Relaxed structures: P-6m2 MoC(10-10) on Fm-3m Al(100)

1 cell of MoC(10-10) on 1 of Al(100), with [1-210] along [011]; the film is strained by −0.2% and −3.3% in the plane and +1.0% along its normal. The learned potential PET-MAD placed the film on the substrate, for up to three pairs of terminations. DFT then relaxed up to 6 Å on each side of the interface, with the rest of the substrate held and the rest of the film rigid, and the same atoms of each slab alone.

The interface (6 Al, 5 C and 5 Mo atoms), relaxed in r2SCAN+rVV10:
16
Lattice="2.8127 0 0 0 2.8127 0 0 0 35.84" pbc="T T F"
Al 1.404 1.403 6.684
Al 2.81 2.811 8.713
Al 1.406 1.406 10.727
Al 2.812 0.001 12.7
Al 1.406 1.409 14.652
Al 2.812 0.004 16.602
C 2.812 1.411 18.126
Mo 1.405 0.005 18.983
C 1.405 1.412 20.658
Mo 2.812 0.005 21.513
C 0 1.411 23.189
Mo 1.404 0.007 24.05
C 1.404 1.411 25.734
Mo 2.811 0.007 26.594
C 2.81 1.409 28.309
Mo 1.403 0.006 29.053

The strained slab of P-6m2 MoC(10-10) alone (5 C and 5 Mo atoms), relaxed in r2SCAN+rVV10:
10
Lattice="2.8127 0 0 0 2.8127 0 0 0 24" pbc="T T F"
C 0 1.414 6.604
Mo 1.406 0.009 7.228
C 1.406 1.414 8.943
Mo 2.812 0.008 9.785
C 0 1.413 11.462
Mo 1.405 0.01 12.323
C 1.404 1.413 14.007
Mo 2.811 0.01 14.867
C 2.811 1.412 16.582
Mo 1.404 0.009 17.326
